Relaxed structures from a DFT study of interstitial F at the Σ9 (221)[1-10] symmetric tilt grain boundary in fluorite CoSi2

They can include metastable forms and reference structures, such as a clean host or a free molecule. Learned potentials proposed many of the starting structures, and made any amorphous part.

A periodic cell (Co84FSi168), relaxed in r2SCAN with the first 42 atoms held:
253
Lattice="11.276 0 0 0 11.276 0 0 0 24.9794" pbc="T T T"
Si 0.94 6.16 0.242
Si 4.698 6.16 0.242
Si 8.457 6.16 0.242
Co 2.819 4.987 0.597
Co 6.578 4.987 0.597
Co 10.336 4.987 0.597
Si 0.94 3.656 0.816
Si 4.698 3.656 0.816
Si 8.457 3.656 0.816
Si 2.819 9.243 1.074
Si 6.578 9.243 1.074
Si 10.336 9.243 1.074
Co 0.94 8.095 1.354
Co 4.698 8.095 1.354
Co 8.457 8.095 1.354
Si 2.819 6.859 1.876
Si 6.578 6.859 1.876
Si 10.336 6.859 1.876
Si 0.94 1.265 1.994
Si 4.698 1.265 1.994
Si 8.457 1.265 1.994
Si 0.94 6.903 22.986
Si 4.698 6.903 22.986
Si 8.457 6.903 22.986
Si 2.819 1.221 23.104
Si 6.578 1.221 23.104
Si 10.336 1.221 23.104
Co 0.94 2.457 23.626
Co 4.698 2.457 23.626
Co 8.457 2.457 23.626
Si 2.819 3.605 23.905
Si 6.578 3.605 23.905
Si 10.336 3.605 23.905
Si 0.94 9.294 24.164
Si 4.698 9.294 24.164
Si 8.457 9.294 24.164
Co 2.819 10.625 24.382
Co 6.578 10.625 24.382
Co 10.336 10.625 24.382
Si 0.94 0.522 24.738
Si 4.698 0.522 24.738
Si 8.457 0.522 24.738
Co 2.82 0.005 2.083
Co 6.577 0.005 2.098
Co 10.337 0.005 2.099
Si 2.819 4.382 2.743
Si 6.58 4.384 2.746
Si 10.333 4.384 2.745
Si 0.939 9.986 2.707
Si 4.7 9.986 2.706
Si 8.457 9.986 2.71
Co 0.938 3.136 3.101
Co 4.7 3.136 3.102
Co 8.457 3.136 3.111
Si 2.82 1.873 3.548
Si 6.58 1.872 3.571
Si 10.336 1.872 3.572
Si 0.938 7.5 3.612
Si 4.699 7.5 3.612
Si 8.456 7.504 3.612
Co 2.818 6.266 4.068
Co 6.58 6.268 4.071
Co 10.333 6.269 4.069
Si 2.821 10.656 4.387
Si 6.58 10.668 4.403
Si 10.337 10.666 4.405
Si 0.936 5.008 4.474
Si 4.701 5.008 4.479
Si 8.457 5.004 4.5
Co 0.94 9.416 4.871
Co 4.704 9.417 4.87
Co 8.458 9.421 4.876
Si 0.936 2.523 5.34
Si 4.709 2.525 5.342
Si 8.461 2.527 5.356
Si 2.823 8.162 5.367
Si 6.582 8.159 5.378
Si 10.336 8.161 5.373
Co 2.823 1.249 5.717
Co 6.584 1.261 5.76
Co 10.339 1.26 5.763
Si 0.943 0.003 6.21
Si 4.706 0.004 6.208
Si 8.462 0.007 6.216
Si 2.825 5.643 6.263
Si 6.594 5.642 6.264
Si 10.329 5.642 6.262
Co 0.931 4.392 6.691
Co 4.716 4.394 6.7
Co 8.463 4.38 6.729
Si 2.822 3.136 7.019
Si 6.587 3.116 7.126
Si 10.34 3.115 7.129
Si 0.939 8.768 7.086
Si 4.712 8.77 7.084
Si 8.459 8.776 7.091
Co 2.829 7.525 7.577
Co 6.588 7.513 7.594
Co 10.331 7.518 7.585
Si 2.826 0.598 7.921
Si 6.593 0.638 7.98
Si 10.34 0.637 7.983
Si 0.941 6.272 8.031
Si 4.708 6.266 8.052
Si 8.462 6.259 8.071
Co 0.946 10.646 8.415
Co 4.711 10.648 8.411
Co 8.467 10.654 8.415
Si 0.94 3.756 8.875
Si 4.717 3.755 8.882
Si 8.469 3.77 8.923
Si 2.831 9.426 8.868
Si 6.589 9.42 8.87
Si 10.343 9.417 8.871
Co 2.833 2.495 9.197
Co 6.588 2.507 9.385
Co 10.352 2.505 9.393
Si 0.93 1.25 9.723
Si 4.726 1.263 9.704
Si 8.468 1.261 9.738
Si 2.828 6.96 9.74
Si 6.59 6.935 9.761
Si 10.331 6.937 9.752
Si 2.818 4.485 10.336
Co 4.699 5.642 10.341
Co 0.944 5.665 10.287
Co 8.46 5.644 10.377
Si 6.576 4.388 10.495
Si 10.359 4.397 10.488
Si 0.945 10.039 10.616
Si 4.713 10.055 10.615
Si 8.467 10.056 10.611
Co 2.834 8.802 11.121
Co 6.592 8.824 11.127
Co 10.341 8.813 11.131
Si 2.814 1.617 11.276
Si 0.947 7.656 11.391
Si 4.719 7.665 11.399
Si 8.465 7.668 11.414
Si 6.567 1.988 11.687
Si 10.374 1.971 11.691
Co 0.961 0.605 11.938
Co 4.682 0.656 11.908
Co 8.458 0.66 11.884
F 2.578 3.216 11.92
Si 2.842 10.663 12.319
Si 10.315 10.739 12.256
Si 6.583 10.754 12.251
Si 6.63 5.096 12.734
Si 10.351 5.088 12.733
Si 2.882 5.281 12.931
Co 0.958 6.279 13.077
Co 4.771 6.309 13.097
Co 8.492 6.29 13.095
Si 6.627 7.636 13.302
Si 10.364 7.618 13.301
Si 2.846 7.695 13.3
Si 4.717 2.018 13.62
Si 8.479 2.023 13.573
Si 0.934 1.971 13.667
Co 6.606 3.174 13.866
Co 10.354 3.169 13.866
Co 2.83 3.241 14.048
Si 0.919 4.426 14.407
Si 4.758 4.426 14.397
Si 8.481 4.413 14.377
Si 6.602 9.996 14.485
Si 10.353 9.992 14.493
Si 2.837 10.012 14.56
Co 4.719 11.249 14.601
Co 8.475 11.261 14.591
Co 0.955 11.234 14.652
Si 2.84 1.276 15.243
Si 6.596 1.281 15.214
Si 10.345 1.274 15.227
Si 0.958 6.882 15.247
Si 8.477 6.88 15.246
Si 4.726 6.887 15.261
Co 2.84 8.125 15.626
Co 6.603 8.131 15.611
Co 10.353 8.122 15.608
Si 6.602 3.769 16.126
Si 10.349 3.768 16.128
Si 0.948 9.378 16.097
Si 4.726 9.39 16.083
Si 8.477 9.396 16.072
Si 2.838 3.785 16.196
Co 0.945 5.009 16.595
Co 4.727 5.008 16.591
Co 8.474 5.002 16.576
Si 0.951 0.602 16.937
Si 4.717 0.604 16.92
Si 8.47 0.603 16.911
Si 2.835 6.266 17.011
Si 6.603 6.271 17.008
Si 10.345 6.269 17.009
Co 2.835 1.847 17.409
Co 6.593 1.853 17.382
Co 10.345 1.854 17.391
Si 0.948 3.113 17.899
Si 4.717 3.114 17.898
Si 8.468 3.116 17.892
Si 2.832 8.741 17.866
Si 6.594 8.743 17.857
Si 10.347 8.741 17.856
Co 0.948 10.002 18.276
Co 4.713 10.007 18.265
Co 8.469 10.01 18.258
Si 2.829 11.252 18.73
Si 6.59 11.263 18.721
Si 10.346 11.261 18.723
Si 0.947 5.641 18.782
Si 4.712 5.641 18.78
Si 8.467 5.638 18.769
Co 2.829 6.89 19.233
Co 6.59 6.894 19.228
Co 10.343 6.893 19.229
Si 2.827 2.511 19.612
Si 6.586 2.509 19.6
Si 10.343 2.511 19.604
Si 0.947 8.152 19.638
Si 4.708 8.156 19.633
Si 8.465 8.161 19.632
Co 0.946 3.769 20.11
Co 4.707 3.77 20.109
Co 8.463 3.771 20.104
Si 0.944 10.637 20.49
Si 4.704 10.637 20.485
Si 8.462 10.637 20.481
Si 2.825 5.018 20.581
Si 6.584 5.021 20.578
Si 10.341 5.02 20.578
Co 2.824 0.622 20.916
Co 6.582 0.624 20.911
Co 10.34 0.624 20.913
Si 0.943 1.854 21.371
Si 4.702 1.854 21.371
Si 8.459 1.856 21.369
Si 2.822 7.509 21.414
Si 6.582 7.509 21.412
Si 10.338 7.509 21.412
Co 0.941 8.772 21.877
Co 4.701 8.772 21.874
Co 8.459 8.774 21.874
Si 2.821 10.016 22.238
Si 6.579 10.019 22.236
Si 10.337 10.018 22.236
Si 0.942 4.346 22.272
Si 4.701 4.346 22.271
Si 8.459 4.345 22.269
Co 2.82 5.643 22.887
Co 6.578 5.643 22.881
Co 10.338 5.643 22.882

A periodic cell (Co84FSi168), relaxed in r2SCAN with the first 42 atoms held:
253
Lattice="11.276 0 0 0 11.276 0 0 0 24.9794" pbc="T T T"
Si 0.94 6.16 0.242
Si 4.698 6.16 0.242
Si 8.457 6.16 0.242
Co 2.819 4.987 0.597
Co 6.578 4.987 0.597
Co 10.336 4.987 0.597
Si 0.94 3.656 0.816
Si 4.698 3.656 0.816
Si 8.457 3.656 0.816
Si 2.819 9.243 1.074
Si 6.578 9.243 1.074
Si 10.336 9.243 1.074
Co 0.94 8.095 1.354
Co 4.698 8.095 1.354
Co 8.457 8.095 1.354
Si 2.819 6.859 1.876
Si 6.578 6.859 1.876
Si 10.336 6.859 1.876
Si 0.94 1.265 1.994
Si 4.698 1.265 1.994
Si 8.457 1.265 1.994
Si 0.94 6.903 22.986
Si 4.698 6.903 22.986
Si 8.457 6.903 22.986
Si 2.819 1.221 23.104
Si 6.578 1.221 23.104
Si 10.336 1.221 23.104
Co 0.94 2.457 23.626
Co 4.698 2.457 23.626
Co 8.457 2.457 23.626
Si 2.819 3.605 23.905
Si 6.578 3.605 23.905
Si 10.336 3.605 23.905
Si 0.94 9.294 24.164
Si 4.698 9.294 24.164
Si 8.457 9.294 24.164
Co 2.819 10.625 24.382
Co 6.578 10.625 24.382
Co 10.336 10.625 24.382
Si 0.94 0.522 24.738
Si 4.698 0.522 24.738
Si 8.457 0.522 24.738
Co 2.82 0.004 2.1
Co 6.578 0.005 2.084
Co 10.336 0.005 2.098
Si 2.815 4.384 2.745
Si 6.577 4.382 2.743
Si 10.338 4.384 2.746
Si 0.939 9.986 2.71
Si 4.697 9.986 2.708
Si 8.458 9.986 2.706
Co 0.94 3.136 3.111
Co 4.696 3.136 3.101
Co 8.458 3.136 3.103
Si 6.577 1.873 3.549
Si 2.818 1.872 3.572
Si 10.338 1.872 3.57
Si 0.938 7.503 3.612
Si 4.696 7.5 3.612
Si 8.457 7.5 3.612
Co 2.814 6.269 4.069
Co 6.576 6.266 4.068
Co 10.338 6.268 4.071
Si 2.818 10.666 4.406
Si 6.578 10.656 4.387
Si 10.337 10.668 4.403
Si 0.939 5.004 4.5
Si 4.694 5.008 4.474
Si 8.459 5.008 4.48
Co 0.938 9.42 4.876
Co 4.697 9.415 4.871
Co 8.461 9.417 4.87
Si 4.693 2.522 5.34
Si 8.466 2.526 5.343
Si 0.943 2.527 5.356
Si 2.817 8.161 5.372
Si 6.58 8.162 5.367
Si 10.338 8.158 5.379
Co 6.58 1.249 5.718
Co 2.82 1.259 5.763
Co 10.341 1.261 5.76
Si 0.943 0.006 6.216
Si 4.7 0.002 6.211
Si 8.462 0.004 6.208
Si 2.809 5.642 6.262
Si 6.581 5.643 6.263
Si 10.351 5.641 6.264
Co 0.944 4.38 6.729
Co 4.688 4.391 6.69
Co 8.472 4.394 6.702
Si 6.578 3.135 7.022
Si 2.82 3.114 7.13
Si 10.343 3.116 7.126
Si 0.938 8.775 7.091
Si 4.696 8.767 7.086
Si 8.468 8.77 7.084
Co 2.81 7.517 7.584
Co 6.587 7.524 7.578
Co 10.342 7.511 7.596
Si 6.581 0.6 7.922
Si 2.82 0.637 7.983
Si 10.35 0.638 7.98
Si 4.697 6.273 8.028
Si 0.942 6.258 8.071
Si 8.464 6.265 8.057
Co 4.702 10.645 8.416
Co 8.467 10.648 8.41
Co 0.947 10.653 8.414
Si 0.949 3.77 8.923
Si 4.695 3.756 8.875
Si 8.473 3.755 8.884
Si 2.822 9.416 8.87
Si 6.587 9.426 8.867
Si 10.345 9.42 8.868
Co 6.589 2.497 9.201
Co 2.833 2.503 9.396
Co 10.344 2.508 9.384
Si 4.685 1.246 9.727
Si 0.948 1.26 9.737
Si 8.482 1.264 9.702
Si 6.584 6.959 9.74
Si 2.809 6.936 9.751
Si 10.344 6.934 9.764
Si 6.57 4.485 10.339
Co 4.697 5.667 10.282
Co 0.938 5.643 10.377
Co 8.454 5.638 10.356
Si 2.838 4.397 10.488
Si 10.333 4.385 10.497
Si 4.7 10.035 10.615
Si 0.946 10.056 10.61
Si 8.467 10.056 10.614
Co 2.821 8.81 11.131
Co 6.591 8.802 11.12
Co 10.348 8.826 11.125
Si 6.563 1.616 11.277
Si 0.943 7.667 11.413
Si 4.703 7.654 11.39
Si 8.476 7.668 11.402
Si 2.855 1.965 11.692
Si 10.322 1.989 11.686
Co 4.712 0.593 11.944
Co 0.933 0.66 11.885
Co 8.435 0.661 11.904
F 6.254 3.197 11.926
Si 2.785 10.736 12.257
Si 6.6 10.662 12.318
Si 10.333 10.754 12.251
Si 2.839 5.087 12.733
Si 10.394 5.1 12.735
Si 6.66 5.276 12.904
Co 0.981 6.291 13.095
Co 4.727 6.273 13.072
Co 8.54 6.316 13.102
Si 2.855 7.614 13.3
Si 10.395 7.642 13.302
Si 6.608 7.689 13.302
Si 0.962 2.024 13.572
Si 8.475 2.025 13.612
Si 4.687 1.962 13.675
Co 2.839 3.168 13.866
Co 10.365 3.177 13.866
Co 6.586 3.241 14.037
Si 0.966 4.413 14.376
Si 4.68 4.426 14.407
Si 8.515 4.428 14.394
Si 2.839 9.993 14.494
Si 10.363 9.997 14.486
Si 6.597 10.013 14.56
Co 0.96 11.261 14.59
Co 8.48 11.253 14.594
Co 4.716 11.232 14.663
Si 2.827 1.273 15.23
Si 6.601 1.279 15.241
Si 10.355 1.283 15.212
Si 0.962 6.88 15.246
Si 4.721 6.881 15.242
Si 8.487 6.889 15.264
Co 2.84 8.121 15.606
Co 6.601 8.125 15.626
Co 10.365 8.132 15.612
Si 2.834 3.768 16.127
Si 10.361 3.77 16.125
Si 0.964 9.396 16.071
Si 4.71 9.376 16.1
Si 8.487 9.393 16.081
Si 6.599 3.785 16.188
Co 0.958 5.002 16.576
Co 4.706 5.01 16.593
Co 8.487 5.009 16.59
Si 0.953 0.604 16.911
Si 4.712 0.602 16.94
Si 8.477 0.605 16.917
Si 2.83 6.269 17.009
Si 6.595 6.266 17.011
Si 10.363 6.271 17.008
Co 6.596 1.849 17.407
Co 2.828 1.855 17.393
Co 10.353 1.853 17.381
Si 0.951 3.117 17.892
Si 4.708 3.114 17.898
Si 8.477 3.115 17.897
Si 2.832 8.741 17.855
Si 6.593 8.742 17.866
Si 10.354 8.744 17.857
Co 0.954 10.01 18.257
Co 4.709 10.002 18.278
Co 8.473 10.008 18.263
Si 2.83 11.261 18.724
Si 6.589 11.253 18.729
Si 10.35 11.264 18.721
Si 0.951 5.638 18.769
Si 4.708 5.641 18.78
Si 8.472 5.641 18.779
Co 2.827 6.893 19.229
Co 6.59 6.89 19.232
Co 10.35 6.894 19.228
Si 2.827 2.511 19.605
Si 6.587 2.511 19.611
Si 10.346 2.509 19.599
Si 0.949 8.161 19.632
Si 4.707 8.152 19.638
Si 8.468 8.157 19.632
Co 0.946 3.771 20.104
Co 4.706 3.77 20.109
Co 8.466 3.77 20.108
Si 0.946 10.638 20.481
Si 4.704 10.638 20.491
Si 8.464 10.637 20.484
Si 2.824 5.02 20.578
Si 6.585 5.019 20.58
Si 10.343 5.021 20.578
Co 2.823 0.624 20.913
Co 6.583 0.622 20.915
Co 10.341 0.624 20.911
Si 0.943 1.856 21.369
Si 4.702 1.854 21.37
Si 8.462 1.855 21.37
Si 2.821 7.509 21.412
Si 6.581 7.509 21.414
Si 10.341 7.509 21.412
Co 0.942 8.774 21.874
Co 4.7 8.772 21.877
Co 8.46 8.772 21.874
Si 2.82 10.018 22.236
Si 6.58 10.017 22.238
Si 10.338 10.019 22.236
Si 0.942 4.345 22.269
Si 4.701 4.346 22.271
Si 8.46 4.346 22.271
Co 2.821 5.642 22.882
Co 6.579 5.643 22.886
Co 10.337 5.643 22.881

A periodic cell (Co84FSi168), relaxed in r2SCAN with the first 42 atoms held:
253
Lattice="11.276 0 0 0 11.276 0 0 0 24.9794" pbc="T T T"
Si 0.94 6.16 0.242
Si 4.698 6.16 0.242
Si 8.457 6.16 0.242
Co 2.819 4.987 0.597
Co 6.578 4.987 0.597
Co 10.336 4.987 0.597
Si 0.94 3.656 0.816
Si 4.698 3.656 0.816
Si 8.457 3.656 0.816
Si 2.819 9.243 1.074
Si 6.578 9.243 1.074
Si 10.336 9.243 1.074
Co 0.94 8.095 1.354
Co 4.698 8.095 1.354
Co 8.457 8.095 1.354
Si 2.819 6.859 1.876
Si 6.578 6.859 1.876
Si 10.336 6.859 1.876
Si 0.94 1.265 1.994
Si 4.698 1.265 1.994
Si 8.457 1.265 1.994
Si 0.94 6.903 22.986
Si 4.698 6.903 22.986
Si 8.457 6.903 22.986
Si 2.819 1.221 23.104
Si 6.578 1.221 23.104
Si 10.336 1.221 23.104
Co 0.94 2.457 23.626
Co 4.698 2.457 23.626
Co 8.457 2.457 23.626
Si 2.819 3.605 23.905
Si 6.578 3.605 23.905
Si 10.336 3.605 23.905
Si 0.94 9.294 24.164
Si 4.698 9.294 24.164
Si 8.457 9.294 24.164
Co 2.819 10.625 24.382
Co 6.578 10.625 24.382
Co 10.336 10.625 24.382
Si 0.94 0.522 24.738
Si 4.698 0.522 24.738
Si 8.457 0.522 24.738
Co 2.825 0.001 2.108
Co 6.583 0.005 2.099
Co 10.342 0.003 2.099
Si 2.836 4.382 2.745
Si 6.592 4.382 2.748
Si 10.348 4.383 2.746
Si 0.95 9.984 2.714
Si 4.712 9.984 2.714
Si 8.467 9.985 2.711
Co 0.954 3.134 3.098
Co 4.712 3.134 3.112
Co 8.47 3.135 3.115
Si 2.833 1.87 3.575
Si 6.591 1.871 3.575
Si 10.35 1.87 3.57
Si 0.961 7.501 3.613
Si 4.726 7.501 3.613
Si 8.475 7.502 3.612
Co 2.847 6.27 4.064
Co 6.601 6.264 4.073
Co 10.355 6.27 4.067
Si 2.852 10.661 4.414
Si 6.61 10.668 4.407
Si 10.365 10.661 4.405
Si 0.965 5.008 4.464
Si 4.726 5.001 4.497
Si 8.483 5.001 4.505
Co 0.972 9.413 4.882
Co 4.744 9.415 4.881
Co 8.488 9.418 4.875
Si 0.978 2.509 5.335
Si 4.738 2.523 5.358
Si 8.496 2.526 5.363
Si 6.622 8.148 5.388
Si 2.861 8.164 5.362
Si 10.37 8.158 5.375
Co 2.859 1.256 5.766
Co 6.618 1.259 5.766
Co 10.376 1.251 5.755
Si 0.982 0.002 6.226
Si 4.739 0.005 6.221
Si 8.498 0.004 6.22
Si 2.88 5.633 6.255
Si 6.632 5.629 6.264
Si 10.382 5.632 6.256
Co 0.992 4.372 6.659
Co 4.755 4.377 6.726
Co 8.509 4.381 6.741
Si 2.874 3.115 7.125
Si 6.634 3.11 7.14
Si 10.394 3.107 7.117
Si 1 8.769 7.098
Si 4.787 8.771 7.096
Si 8.518 8.774 7.086
Co 2.915 7.525 7.564
Co 6.675 7.49 7.61
Co 10.384 7.51 7.587
Si 2.874 0.645 7.999
Si 6.638 0.634 7.992
Si 10.394 0.622 7.981
Si 1.018 6.283 7.96
Si 8.547 6.235 8.103
Si 4.787 6.258 8.057
Co 8.515 10.642 8.415
Co 1.001 10.65 8.429
Co 4.758 10.654 8.418
Si 1.019 3.763 8.819
Si 4.786 3.767 8.919
Si 8.54 3.753 8.928
Si 2.88 9.418 8.865
Si 6.635 9.412 8.866
Si 10.397 9.41 8.873
Co 2.882 2.525 9.394
Co 6.649 2.495 9.391
Co 10.386 2.481 9.363
Si 4.755 1.259 9.747
Si 2.959 6.946 9.728
Si 8.516 1.232 9.761
Si 1.004 1.256 9.772
Si 6.71 6.907 9.778
Si 10.425 6.913 9.76
Co 1.094 5.736 10.132
Co 4.866 5.652 10.354
Si 10.546 4.332 10.503
Si 2.956 4.45 10.47
Si 6.703 4.359 10.521
Co 8.635 5.568 10.513
Si 0.988 10.028 10.621
Si 4.749 10.043 10.609
Si 8.509 10.03 10.605
Co 2.874 8.798 11.13
Co 6.635 8.803 11.109
Co 10.379 8.791 11.129
Si 0.993 7.631 11.38
Si 4.759 7.662 11.399
Si 8.509 7.656 11.435
F 0.593 3.869 11.527
Si 6.615 1.946 11.678
Si 10.334 1.861 11.658
Si 2.837 1.97 11.677
Co 0.987 0.607 11.923
Co 4.739 0.638 11.894
Co 8.479 0.587 11.92
Si 2.884 10.729 12.248
Si 6.599 10.711 12.261
Si 10.391 10.703 12.265
Si 6.481 5.117 12.732
Si 2.761 5.096 12.752
Si 10.107 5.162 12.797
Co 0.843 6.286 13.097
Co 4.627 6.302 13.092
Co 8.31 6.344 13.154
Si 2.747 7.605 13.297
Si 10.27 7.634 13.313
Si 6.481 7.673 13.307
Si 0.861 2.018 13.579
Si 4.637 2.021 13.566
Si 8.393 2.013 13.568
Co 6.516 3.171 13.838
Co 2.757 3.161 13.872
Co 10.241 3.18 13.876
Si 0.867 4.406 14.365
Si 4.635 4.412 14.362
Si 8.362 4.419 14.39
Si 2.751 10.008 14.486
Si 6.515 10.015 14.509
Si 10.271 10.017 14.512
Co 0.875 11.267 14.622
Co 4.635 11.265 14.597
Co 8.391 11.267 14.624
Si 2.76 1.28 15.219
Si 6.518 1.291 15.213
Si 10.275 1.289 15.223
Si 0.882 6.887 15.246
Si 4.641 6.891 15.245
Si 8.398 6.9 15.295
Co 2.756 8.131 15.595
Co 6.512 8.141 15.622
Co 10.284 8.136 15.615
Si 2.766 3.771 16.113
Si 6.521 3.77 16.112
Si 10.278 3.773 16.122
Si 0.884 9.4 16.078
Si 4.63 9.401 16.072
Si 8.398 9.4 16.083
Co 0.886 5.004 16.564
Co 4.647 5.005 16.562
Co 8.401 5.004 16.586
Si 0.894 0.61 16.918
Si 4.651 0.61 16.906
Si 8.41 0.613 16.917
Si 2.769 6.267 16.995
Si 6.521 6.269 17.007
Si 10.287 6.266 17.001
Co 2.776 1.86 17.387
Co 6.529 1.86 17.381
Co 10.292 1.86 17.392
Si 2.778 8.744 17.846
Si 0.898 3.119 17.885
Si 4.654 3.122 17.883
Si 8.412 3.116 17.89
Si 10.298 8.749 17.86
Si 6.536 8.75 17.862
Co 0.902 10.011 18.264
Co 4.655 10.014 18.257
Co 8.417 10.014 18.265
Si 2.779 11.267 18.719
Si 6.537 11.268 18.718
Si 10.299 11.265 18.721
Si 0.909 5.64 18.762
Si 4.667 5.639 18.759
Si 8.422 5.641 18.776
Co 2.789 6.893 19.217
Co 6.543 6.896 19.225
Co 10.305 6.892 19.222
Si 2.793 2.513 19.598
Si 6.55 2.512 19.596
Si 10.31 2.514 19.602
Si 0.91 8.159 19.63
Si 4.664 8.162 19.628
Si 8.425 8.16 19.63
Co 0.916 3.774 20.099
Co 4.673 3.774 20.099
Co 8.431 3.771 20.104
Si 0.919 10.639 20.483
Si 4.677 10.639 20.48
Si 8.437 10.639 20.484
Si 2.796 5.024 20.572
Si 6.553 5.023 20.574
Si 10.313 5.021 20.573
Co 2.799 0.627 20.911
Co 6.557 0.627 20.91
Co 10.317 0.626 20.911
Si 0.921 1.859 21.367
Si 4.679 1.859 21.367
Si 8.437 1.857 21.368
Si 2.808 7.508 21.405
Si 6.566 7.509 21.41
Si 10.326 7.508 21.408
Co 0.927 8.772 21.873
Co 4.685 8.773 21.872
Co 8.446 8.772 21.872
Si 2.804 10.019 22.234
Si 6.564 10.019 22.234
Si 10.322 10.019 22.235
Si 0.932 4.345 22.266
Si 4.69 4.345 22.265
Si 8.448 4.345 22.267
Co 2.815 5.641 22.879
Co 6.574 5.641 22.879
Co 10.333 5.641 22.878
